Relaxed surfaces of Zr2VRe3 (P63/mmc)

Miller indices refer to the conventional cell with roughly a = 5.3 Å, c = 8.5 Å. A slab's termination, or an adsorbate's site, needn't be the most stable one. Unless it was free, the lattice is the bulk crystal's, which may come from another functional.

A (10-10) slab (12 Re, 4 V and 8 Zr atoms), relaxed in r2SCAN:
24
Lattice="5.2933 0 0 0 8.4764 0 0 0 22.6836" pbc="T T F"
Zr 0 4.673 7.602
Zr 0 8.042 7.602
Re 2.647 6.357 7.705
Re 1.284 2.119 8.332
Re 4.009 2.119 8.332
V 2.647 0.071 8.978
V 2.647 4.167 8.978
Re 1.287 6.357 9.801
Re 4.006 6.357 9.801
Zr 0 0.532 10.612
Zr 0 3.707 10.612
Re 2.647 2.119 10.669
Re 0 6.357 12.014
Zr 2.647 4.77 12.072
Zr 2.647 7.945 12.072
Re 1.36 2.119 12.883
Re 3.934 2.119 12.883
V 0 4.31 13.706
V 0 8.405 13.706
Re 1.363 6.357 14.351
Re 3.93 6.357 14.351
Re 0 2.119 14.978
Zr 2.647 0.435 15.081
Zr 2.647 3.804 15.081

A (10-10) slab with F added as an adsorbate (1 F, 24 Re, 8 V and 16 Zr atoms), relaxed in r2SCAN with the first 24 atoms held:
49
Lattice="5.2933 8.4764 0 -5.2933 8.4764 0 0 0 22.6836" pbc="T T F"
Zr 0 4.673 6.352
Zr 0 8.042 6.352
Zr 0 13.149 6.352
Zr 0 16.518 6.352
Re -2.647 6.357 6.455
Re 2.647 6.357 6.455
Re -1.284 2.119 7.082
Re 1.284 2.119 7.082
Re -1.284 10.595 7.082
Re 1.284 10.595 7.082
V -2.647 8.548 7.728
V 2.647 8.548 7.728
V -2.647 12.643 7.728
V 2.647 12.643 7.728
Re -1.287 6.357 8.551
Re 1.287 6.357 8.551
Re -1.287 14.834 8.551
Re 1.287 14.834 8.551
Zr 0 0.532 9.362
Zr 0 3.707 9.362
Zr 0 9.008 9.362
Re -2.647 10.595 9.419
Re 2.647 10.595 9.419
Zr 0 12.183 9.362
Zr -2.647 4.774 10.818
Zr 2.647 4.766 10.84
Re 0 6.357 10.769
Zr -2.647 7.945 10.833
Zr 2.646 7.94 10.818
Re 0 14.833 10.769
Re -3.937 10.593 11.645
Re -1.356 10.593 11.645
Re 1.361 10.595 11.626
Re 3.932 10.595 11.626
V 0.016 4.318 12.463
V -0.016 8.395 12.455
V -0.016 12.795 12.463
V 0.016 16.871 12.455
Re -3.917 6.382 13.1
Re -1.376 6.382 13.101
Re 1.38 6.353 13.106
Re 3.913 6.353 13.104
Re -0.161 2.149 13.71
Re 0.163 10.624 13.711
Zr 2.646 8.881 13.845
Zr 2.647 12.324 13.843
Zr -2.646 8.974 13.863
Zr -2.646 12.209 13.868
F -2.645 10.582 15.332
